Relaxed point defects in Ti6CN6 (R-3)

Each is one defect in a periodic cell, named by the atoms that it adds and removes. Nearby atoms may have rearranged, and its site needn't be the most stable one. Unless it was free, the lattice is the bulk crystal's, which may come from another functional.

One interstitial He atom (CHeN6Ti6), relaxed in r2SCAN with the lattice free:
14
Lattice="3.9687 2.2914 2.4449 -7.9374 -0.0001 0 -11.9062 -6.8741 0.0001" pbc="T T T"
Ti -11.368 -4.039 0.015
Ti -5.604 -1.982 0.015
Ti -2.736 -1.128 0.015
He -7.892 -0.092 0.038
Ti -17.017 -5.929 0.06
Ti -14.149 -5.075 0.06
Ti -8.385 -3.018 0.06
N -9.704 -4.343 1.21
N -6.7 -3.27 1.21
N -3.304 0.465 1.21
N -12.481 -5.231 1.31
C -11.861 -2.383 1.26
N -9.085 -1.495 1.31
N -6.08 -0.422 1.31
